Relaxed point defects in V5Ga2C3 (R-3m)

Each is one defect in a periodic cell, named by the atoms that it adds and removes. Nearby atoms may have rearranged, and its site needn't be the most stable one. Unless it was free, the lattice is the bulk crystal's, which may come from another functional.

Se in place of one C atom (C26Ga18SeV45, net moment 0.4 μB), relaxed in r2SCAN:
90
Lattice="-2.9192 3.3708 15.1814 -7.2979 -4.2135 15.1814 -1.4596 -0.8427 30.3628" pbc="T T T"
V -2.908 -1.679 6.515
V -1.457 0.834 6.518
C -1.457 -0.841 7.618
Ga -2.929 -1.691 10.775
Ga -1.454 0.846 10.777
V -4.376 -2.527 12.89
V -2.924 -0.012 12.852
C -5.836 -3.369 13.931
C -4.376 -0.84 13.931
C -1.462 -0.844 13.92
C -2.944 1.702 13.886
V -1.569 0.909 15.033
V -7.292 -4.21 15.171
V -2.911 -1.68 15.159
V -4.376 0.841 15.169
C -4.375 -2.526 16.395
C -2.922 0.016 16.387
V -5.816 -3.358 17.482
V -4.377 -0.864 17.488
V -2.93 1.694 17.451
V -1.718 -0.992 17.658
Ga -7.29 -4.209 19.588
Ga -4.377 0.839 19.587
Ga -5.754 -1.732 19.673
Ga -2.996 -1.73 19.673
V -5.841 -3.372 21.722
V -7.29 -0.845 21.674
V -4.375 -0.836 21.722
V -1.463 -0.845 21.675
V -2.925 1.692 21.699
C -7.299 -2.523 22.79
C -4.376 -2.527 22.806
C -5.841 0.003 22.788
C -2.911 0.003 22.791
V -7.297 -4.213 23.888
V -5.843 -1.68 23.888
V -2.911 -1.68 23.889
V -4.378 0.846 23.886
Ga -5.839 -3.371 25.96
Ga -7.299 -0.827 25.957
Ga -4.385 -0.834 25.953
Ga -1.442 -0.833 25.951
Ga -2.913 1.688 25.959
V -7.296 -4.212 28.05
V -8.748 -1.672 28.036
V -5.842 -1.671 28.034
V -2.916 -1.684 28.023
V -4.391 0.844 28.034
C -7.295 -2.521 29.101
C -4.347 -2.51 29.067
C -5.835 0.001 29.112
C -2.917 -0.03 29.067
V -5.722 -3.304 30.21
V -2.917 1.557 30.214
V -7.294 -0.846 30.337
V -4.379 -0.839 30.35
C -8.772 -1.686 31.565
C -5.821 -1.686 31.567
C -2.917 -1.684 31.569
C -4.366 0.832 31.569
Se -7.288 -4.208 31.757
V -4.365 -2.52 32.633
V -2.917 -0.014 32.633
V -5.856 0.012 32.669
V -7.302 -2.209 32.836
Ga -8.799 -3.342 34.796
Ga -5.795 -3.346 34.793
Ga -4.381 -0.839 34.768
Ga -7.296 -0.746 34.855
V -7.296 -2.52 36.855
V -5.831 -0.001 36.903
C -7.295 -4.212 37.942
C -8.754 -1.689 37.971
C -5.837 -1.689 37.969
C -4.372 0.848 37.972
V -8.748 -3.372 39.054
V -5.841 -3.372 39.051
V -7.295 -0.85 39.069
V -4.375 -0.843 39.067
Ga -7.285 -2.537 41.138
Ga -5.834 -0.01 41.134
V -8.741 -3.37 43.217
V -7.287 -0.853 43.215
C -8.75 -1.686 44.283
V -7.299 -2.523 45.518
C -8.765 -3.383 46.747
C -7.289 -0.827 46.749
V -8.484 -1.849 48.018
Ga -10.213 -2.579 49.978
V -10.214 -2.52 54.235
